Relaxed surfaces of NaLaTi2O6 (Cmcm)

Miller indices refer to the conventional cell with roughly a = 3.8 Å, b = 33.0 Å, c = 3.8 Å. A slab's termination, or an adsorbate's site, needn't be the most stable one. Unless it was free, the lattice is the bulk crystal's, which may come from another functional.

A (010) slab (2 La, 2 Na, 12 O and 4 Ti atoms), relaxed in r2SCAN with the first 8 atoms held:
20
Lattice="3.8288 0 0 0 3.8477 0 0 0 29.9799" pbc="T T F"
O 0.957 1.924 11.939
O 0.957 0 13.599
Ti 0.957 1.924 13.816
O 2.872 1.924 14.064
O 0.957 1.924 15.916
Ti 2.872 1.924 16.164
O 2.872 0 16.381
O 2.872 1.924 18.041
Na 2.872 0 7.894
O 0.957 1.924 7.872
Ti 0.957 1.924 9.597
O 0.957 0 9.997
O 2.872 1.924 10.051
La 2.872 0 11.726
La 0.957 0 18.254
O 0.957 1.924 19.929
O 2.872 0 19.983
Ti 2.872 1.924 20.383
Na 0.957 0 22.086
O 2.872 1.924 22.108

A (021) slab (6 La, 6 Na, 36 O and 12 Ti atoms), relaxed in r2SCAN:
60
Lattice="3.8477 0 0 1.9238 16.9932 0 0 0 27.1878" pbc="T T F"
O 1.924 10.542 7.931
La 3.848 11.832 8.42
O 1.924 13.866 8.681
O 3.847 16.122 8.797
Na 1.924 5.475 9.063
Ti 1.925 16.075 9.156
O 1.924 7.691 9.328
Ti 1.924 9.411 9.518
O 3.848 9.795 9.743
O 1.924 2.834 9.782
O 3.848 0.793 9.854
O 3.848 4.85 10.048
Ti 3.848 3.09 10.101
O 1.924 11.554 10.336
O 3.848 13.167 10.54
Ti 1.924 13.436 10.457
Na 3.849 7.242 10.792
O 1.924 15.414 10.883
La 1.924 0.757 11.475
O 1.924 9.328 11.61
O 3.848 2.632 11.85
La 3.848 10.998 11.973
O 1.924 13.267 12.516
Na 1.922 4.504 12.619
O 3.848 15.537 12.847
O 1.923 6.777 12.904
Ti 1.923 15.291 12.913
O 3.848 0.188 13.199
Ti 1.924 8.481 13.274
O 3.848 8.85 13.522
O 1.924 2.105 13.666
Ti 3.848 2.474 13.914
O 1.924 10.767 13.988
O 3.849 4.178 14.284
O 3.847 12.411 14.34
Ti 1.925 12.656 14.275
Na 3.85 6.451 14.568
O 1.924 14.681 14.672
La 3.847 16.95 15.215
O 1.924 8.322 15.338
O 3.848 1.626 15.577
La 3.848 10.198 15.713
O 1.923 12.534 16.305
Na 1.923 3.713 16.396
O 3.848 14.781 16.647
Ti 1.924 14.512 16.731
O 1.924 16.394 16.852
O 1.924 6.105 17.14
Ti 1.924 7.864 17.087
O 1.924 10.161 17.333
O 1.924 1.16 17.445
O 3.848 8.12 17.406
Ti 3.848 1.543 17.67
O 3.848 3.264 17.86
Ti 1.923 11.873 18.032
Na 3.847 5.48 18.125
O 3.848 11.826 18.391
O 1.924 14.082 18.507
La 3.847 16.116 18.768
O 3.847 0.413 19.257

A (130) slab (6 La, 6 Na, 36 O and 12 Ti atoms), relaxed in r2SCAN:
60
Lattice="3.8288 0 0 0 17.5334 0 0 0 26.9267" pbc="T T F"
O 2.872 12.867 7.635
Ti 0.957 12.411 8.084
O 0.957 16.487 8.45
O 0.957 10.895 8.825
O 2.872 3.971 8.871
La 2.872 15.137 9.092
O 0.957 1.953 9.457
O 0.957 13.55 9.49
Ti 2.872 2.429 9.683
Na 0.957 8.82 9.681
Ti 0.957 0.037 9.951
O 2.872 0.199 9.986
O 2.872 6.533 10.059
La 0.957 5.046 10.406
Na 2.872 11.399 10.564
O 0.957 15.865 10.901
O 2.872 9.192 11.098
O 2.872 3.186 11.278
O 2.872 14.068 11.36
Ti 0.957 13.75 11.628
Ti 2.872 7.521 11.667
O 0.957 7.17 11.869
O 0.957 0.609 11.982
O 0.957 12.055 12.067
O 2.872 5.434 12.575
La 2.872 16.384 12.657
Na 0.957 9.878 12.893
O 0.957 3.427 13.223
Ti 2.872 3.695 13.285
O 0.957 14.637 13.27
Ti 0.957 1.371 13.642
O 2.872 1.639 13.704
O 2.872 7.963 13.657
Na 2.872 12.721 14.033
La 0.957 6.216 14.27
O 0.957 17.166 14.352
O 2.872 4.457 14.945
O 2.872 10.545 14.86
O 2.872 15.43 15.058
Ti 2.872 8.849 15.298
Ti 0.957 15.079 15.26
O 0.957 1.88 15.648
O 0.957 8.532 15.566
O 0.957 13.408 15.828
O 2.872 6.735 16.026
Na 0.957 11.2 16.363
La 2.872 0.02 16.521
O 0.957 4.867 16.94
O 0.957 16.067 16.868
Ti 2.872 5.029 16.975
Ti 0.957 2.637 17.243
Na 2.872 13.779 17.246
O 2.872 9.05 17.436
O 2.872 3.113 17.469
La 0.957 7.463 17.835
O 0.957 1.095 18.056
O 2.872 11.705 18.102
O 2.872 6.113 18.477
Ti 2.872 10.188 18.843
O 0.957 9.733 19.292

A (110) slab (6 La, 6 Na, 36 O and 12 Ti atoms), relaxed in r2SCAN with the first 22 atoms held:
60
Lattice="3.8288 0 0 0 16.6677 0 0 0 26.7848" pbc="T T F"
O 2.872 2.048 11.321
O 0.957 15.952 11.642
La 2.872 14.092 11.858
O 0.957 12.383 12.057
Na 2.872 10.212 12.309
O 2.872 7.955 12.571
O 0.957 5.786 12.823
Ti 2.872 6.235 12.771
O 2.872 3.919 13.04
O 0.957 1.808 13.285
Ti 2.872 2.055 13.257
Ti 0.957 16.389 13.528
O 2.872 16.636 13.499
O 0.957 14.525 13.745
Ti 0.957 12.209 14.014
O 2.872 12.658 13.962
O 0.957 10.489 14.214
Na 0.957 8.232 14.476
O 2.872 6.061 14.728
La 0.957 4.352 14.927
O 2.872 2.492 15.143
O 0.957 16.396 15.464
O 0.957 15.191 7.828
O 0.957 12.084 8.195
La 2.872 13.656 8.155
Na 2.872 9.773 8.864
O 0.957 5.417 8.958
O 2.872 7.517 8.973
Ti 2.872 5.81 9.052
O 2.872 3.383 9.163
O 0.957 1.29 9.339
Ti 0.957 15.9 9.54
O 2.872 16.165 9.544
Ti 2.872 1.657 9.573
O 0.957 14.051 10.035
Ti 0.957 11.815 10.108
O 2.872 12.195 10.131
O 0.957 10.062 10.297
Na 0.957 7.814 10.608
O 2.872 5.55 10.892
La 0.957 3.93 11.016
La 2.872 14.514 15.769
O 0.957 12.894 15.893
Na 2.872 10.63 16.177
O 2.872 8.382 16.487
O 0.957 6.249 16.654
Ti 2.872 6.629 16.677
O 2.872 4.393 16.75
Ti 0.957 0.119 17.212
O 0.957 2.279 17.241
Ti 2.872 2.544 17.245
O 2.872 0.486 17.446
O 0.957 15.061 17.622
Ti 0.957 12.634 17.733
O 0.957 10.927 17.812
O 2.872 13.027 17.827
Na 0.957 8.671 17.921
La 0.957 4.788 18.629
O 2.872 6.36 18.59
O 2.872 3.253 18.957

A (001) slab (6 La, 6 Na, 36 O and 12 Ti atoms), relaxed in r2SCAN with the first 20 atoms held:
60
Lattice="3.8477 0 0 1.9238 16.5563 0 0 0 25.2119" pbc="T T F"
O 3.848 0.926 11.649
La 1.924 3.264 11.649
O 3.848 4.931 11.649
Na 1.924 7.17 11.649
O 1.924 9.442 11.649
Ti 1.924 11.173 11.649
O 3.848 11.572 11.649
O 1.924 13.505 11.649
O 3.848 15.165 11.649
Ti 1.924 15.382 11.649
Ti 3.848 1.174 13.563
O 1.924 1.391 13.563
O 3.848 3.051 13.563
O 1.924 4.984 13.563
Ti 3.848 5.383 13.563
O 3.848 7.115 13.563
Na 3.848 9.386 13.563
O 1.924 11.625 13.563
La 3.848 13.293 13.563
O 1.924 15.63 13.563
O 3.848 15.536 7.444
O 3.848 11.552 7.744
O 3.848 1.183 7.823
O 3.848 4.581 7.782
Ti 1.924 15.476 7.788
La 1.924 3.107 7.992
Ti 1.924 11.162 7.956
O 1.924 9.459 8.093
O 1.924 13.69 8.071
Na 1.924 7.219 8.22
Ti 3.848 5.244 9.627
O 3.847 7.012 9.562
Ti 3.848 1.175 9.682
O 1.924 4.929 9.673
Na 3.848 9.341 9.725
O 1.924 11.632 9.734
La 3.848 13.338 9.65
O 1.924 15.706 9.659
O 1.924 1.434 9.758
O 3.848 3.063 9.881
O 1.924 13.493 15.331
O 3.848 4.925 15.478
Na 1.924 7.215 15.487
O 3.848 11.628 15.539
O 3.848 15.122 15.454
Ti 1.924 15.381 15.53
O 3.848 0.851 15.552
La 1.924 3.218 15.562
O 1.924 9.544 15.649
Ti 1.924 11.312 15.584
Na 3.848 9.337 16.991
O 3.848 2.867 17.141
O 3.848 7.098 17.119
La 3.848 13.45 17.22
Ti 3.848 5.394 17.256
Ti 3.848 1.08 17.424
O 1.924 11.975 17.43
O 1.924 15.373 17.389
O 1.924 5.005 17.468
O 1.924 1.02 17.768

A (150) slab (8 La, 8 Na, 48 O and 16 Ti atoms), relaxed in r2SCAN with the first 30 atoms held:
80
Lattice="3.8288 0 0 0 19.1478 0 0 0 28.6861" pbc="T T F"
Ti 0.957 5.01 12.057
Ti 2.872 12.613 12.09
O 0.957 12.399 12.214
O 2.872 0.534 12.432
La 2.872 7.809 12.656
La 0.957 15.386 12.704
O 0.957 3.513 12.927
O 2.872 10.797 13.145
Ti 0.957 10.582 13.27
Ti 2.872 18.185 13.302
O 0.957 6.322 13.52
O 0.957 17.794 13.529
O 2.872 13.767 13.644
Na 0.957 1.549 14.068
O 0.957 8.96 14.212
O 2.872 16.169 14.474
Na 2.872 4.432 14.618
O 0.957 11.361 15.042
O 2.872 7.334 15.157
O 2.872 18.807 15.166
Ti 0.957 6.943 15.384
Ti 2.872 14.546 15.416
O 0.957 14.332 15.541
O 2.872 2.467 15.759
La 2.872 9.742 15.983
La 0.957 17.319 16.03
O 0.957 5.446 16.254
O 2.872 12.729 16.472
Ti 2.872 0.97 16.629
Ti 0.957 12.515 16.597
O 2.872 3.689 8.049
O 2.872 12.312 8.043
Na 2.872 0.617 8.198
Ti 0.957 3.292 8.549
O 0.957 7.142 8.516
O 2.872 15.145 8.504
O 0.957 10.206 8.792
O 0.957 1.614 8.902
Ti 2.872 10.796 8.932
La 0.957 13.82 9.013
La 2.872 6.079 9.336
O 2.872 18.018 9.408
O 2.872 8.615 9.796
Ti 0.957 8.579 9.884
Ti 2.872 16.366 9.935
O 0.957 4.199 10.08
O 0.957 15.954 10.258
O 2.872 11.485 10.509
Na 0.957 18.711 10.691
O 0.957 6.872 10.975
O 2.872 14.104 11.022
Na 2.872 2.663 11.617
O 0.957 9.32 11.687
O 2.872 5.207 11.787
O 2.872 16.814 11.922
O 0.957 8.314 16.765
O 0.957 0.774 16.899
O 2.872 15.808 16.999
Na 0.957 3.317 17.069
O 0.957 11.024 17.664
O 2.872 18.256 17.711
Na 2.872 6.417 17.995
O 0.957 13.643 18.178
O 2.872 9.174 18.428
O 2.872 1.781 18.606
Ti 0.957 8.763 18.751
Ti 2.872 16.549 18.802
O 0.957 16.513 18.89
O 0.957 7.111 19.278
La 0.957 19.05 19.35
La 2.872 11.308 19.673
O 2.872 4.367 19.784
Ti 0.957 14.332 19.754
O 2.872 14.923 19.894
Ti 2.872 2.689 20.137
O 0.957 9.983 20.182
O 2.872 17.986 20.17
Na 0.957 5.363 20.488
O 0.957 2.291 20.637
O 0.957 12.817 20.643
